Relaxed structures: Pmmn CuTe(001) on I-42d CuInTe2(001)

6 cells of CuTe(001) on 2 of CuInTe2(001), with [100] along [100]; the film is strained by +3.9% and −2.8% in the plane and −0.9% along its normal. The learned potential PET-MAD placed the film on the substrate, for up to three pairs of terminations. DFT then relaxed up to 6 Å on each side of the interface, with the rest of the substrate held and the rest of the film rigid, and the same atoms of each slab alone.

The strained slab of Pmmn CuTe(001) alone (24 Cu and 24 Te atoms), relaxed in r2SCAN+rVV10:
48
Lattice="6.2088 0 0 0 12.4177 0 0 0 24" pbc="T T F"
Te 2.895 0.927 6.645
Te 6 0.927 6.645
Te 2.895 5.067 6.645
Te 6 5.067 6.645
Te 2.895 9.206 6.645
Te 6 9.206 6.645
Cu 2.895 2.997 8.232
Cu 6 2.997 8.232
Cu 2.895 7.136 8.232
Cu 6 7.136 8.232
Cu 2.895 11.275 8.232
Cu 6 11.275 8.232
Cu 1.343 0.928 8.85
Cu 4.447 0.928 8.85
Cu 1.343 5.067 8.85
Cu 4.447 5.067 8.85
Cu 1.343 9.206 8.85
Cu 4.447 9.206 8.85
Te 1.344 2.997 10.426
Te 4.448 2.997 10.426
Te 1.344 7.137 10.426
Te 4.448 7.137 10.426
Te 1.344 11.276 10.426
Te 4.448 11.276 10.426
Te 2.899 0.933 13.52
Te 6.003 0.933 13.52
Te 2.899 5.072 13.52
Te 6.003 5.072 13.52
Te 2.899 9.211 13.52
Te 6.003 9.211 13.52
Cu 2.912 3.003 15.106
Cu 6.016 3.003 15.106
Cu 2.912 7.143 15.106
Cu 6.016 7.143 15.106
Cu 2.912 11.282 15.106
Cu 6.016 11.282 15.106
Cu 1.352 0.925 15.733
Cu 4.457 0.925 15.733
Cu 1.352 5.064 15.733
Cu 4.457 5.064 15.733
Cu 1.352 9.203 15.733
Cu 4.457 9.203 15.733
Te 1.347 2.994 17.328
Te 4.451 2.994 17.328
Te 1.347 7.134 17.328
Te 4.451 7.134 17.328
Te 1.347 11.273 17.328
Te 4.451 11.273 17.328
